Relaxed crystal structures

Pb2UTeO8 (P21/c), relaxed in r2SCAN+rVV10:
{"group": "P2_1/c", "cell": {"a": 5.717, "b": 7.764, "c": 7.926, "beta": 91.09}, "sites": [["Pb", "4e", 0.4983, 0.1674, 0.6897], ["U", "2a", 0, 0, 0], ["Te", "2c", 0, 0, 0.5], ["O", "4e", 0.1112, 0.0282, 0.7327], ["O", "4e", 0.1338, 0.7307, 0.9968], ["O", "4e", 0.2978, 0.0669, 0.0678], ["O", "4e", 0.2972, 0.085, 0.4341]]}

Hg2Mo2TeO9 (P21/c), relaxed in r2SCAN+rVV10:
{"group": "P2_1/c", "cell": {"a": 9.486, "b": 7.643, "c": 11.322, "beta": 93.38}, "sites": [["Hg", "4e", 0.0441, 0.149, 0.0721], ["Hg", "4e", 0.1519, 0.5233, 0.3077], ["Mo", "4e", 0.2499, 0.049, 0.3736], ["Mo", "4e", 0.335, 0.7347, 0.5928], ["Te", "4e", 0.4272, 0.2137, 0.6937], ["O", "4e", 0.102, 0.5753, 0.846], ["O", "4e", 0.1567, 0.7352, 0.1087], ["O", "4e", 0.1975, 0.1973, 0.4817], ["O", "4e", 0.2298, 0.1873, 0.2333], ["O", "4e", 0.346, 0.5075, 0.2169], ["O", "4e", 0.3422, 0.5549, 0.5038], ["O", "4e", 0.3697, 0.5896, 0.976], ["O", "4e", 0.3747, 0.6207, 0.7488], ["O", "4e", 0.4497, 0.2121, 0.356]]}

Tl2Mo2TeO9 (P21/c), relaxed in r2SCAN+rVV10:
{"group": "P2_1/c", "cell": {"a": 10.542, "b": 7.728, "c": 11.279, "beta": 101.49}, "sites": [["Tl", "4e", 0.0534, 0.3065, 0.0633], ["Tl", "4e", 0.1802, 0.5289, 0.3257], ["Mo", "4e", 0.2674, 0.0377, 0.3335], ["Mo", "4e", 0.3485, 0.7698, 0.5899], ["Te", "4e", 0.4257, 0.2288, 0.6707], ["O", "4e", 0.1398, 0.6054, 0.8024], ["O", "4e", 0.1829, 0.718, 0.0814], ["O", "4e", 0.2043, 0.2048, 0.4102], ["O", "4e", 0.2516, 0.1423, 0.1796], ["O", "4e", 0.3497, 0.4798, 0.2022], ["O", "4e", 0.3658, 0.5927, 0.501], ["O", "4e", 0.3748, 0.5614, 0.9734], ["O", "4e", 0.3855, 0.6591, 0.7501], ["O", "4e", 0.4505, 0.1839, 0.3335]]}

Tl2Mo2TeO9 (C2/c), relaxed in r2SCAN+rVV10:
{"group": "C2/c", "cell": {"a": 21.193, "b": 7.528, "c": 11.305, "beta": 102.76}, "sites": [["Tl", "8f", 0.0148, 0.2407, 0.0615], ["Tl", "8f", 0.0866, 0.2801, 0.7964], ["Mo", "8f", 0.1347, 0.1959, 0.3422], ["Mo", "8f", 0.1741, 0.4992, 0.5813], ["Te", "8f", 0.2114, 0.0321, 0.6782], ["O", "8f", 0.0712, 0.3471, 0.297], ["O", "8f", 0.0906, 0.479, 0.5675], ["O", "8f", 0.1017, 0.0457, 0.4278], ["O", "8f", 0.122, 0.0742, 0.1913], ["O", "8f", 0.1792, 0.2559, 0.7011], ["O", "8f", 0.1795, 0.3223, 0.9889], ["O", "8f", 0.1897, 0.321, 0.4696], ["O", "8f", 0.1943, 0.3864, 0.2383], ["O", "8f", 0.2232, 0.0444, 0.3443]]}

As2Te3O11 (P-1), relaxed in r2SCAN+rVV10:
{"group": "P-1", "cell": {"a": 6.539, "b": 7.63, "c": 10.301, "alpha": 68.09, "beta": 82.15, "gamma": 77}, "sites": [["As", "2i", 0.1869, 0.096, 0.1122], ["As", "2i", 0.3082, 0.3871, 0.3912], ["Te", "2i", 0.1843, 0.7559, 0.5182], ["Te", "2i", 0.2721, 0.6022, 0.8474], ["Te", "2i", 0.2888, 0.0445, 0.7941], ["O", "2i", 0.0308, 0.9323, 0.1516], ["O", "2i", 0.0543, 0.3113, 0.1167], ["O", "2i", 0.153, 0.2222, 0.4419], ["O", "2i", 0.1684, 0.5978, 0.4031], ["O", "2i", 0.2059, 0.5322, 0.6834], ["O", "2i", 0.2416, 0.8473, 0.6893], ["O", "2i", 0.2996, 0.1491, 0.9454], ["O", "2i", 0.3298, 0.7923, 0.9303], ["O", "2i", 0.3756, 0.9963, 0.2284], ["O", "2i", 0.4086, 0.4332, 0.2249], ["O", "2i", 0.4952, 0.2972, 0.5115]]}
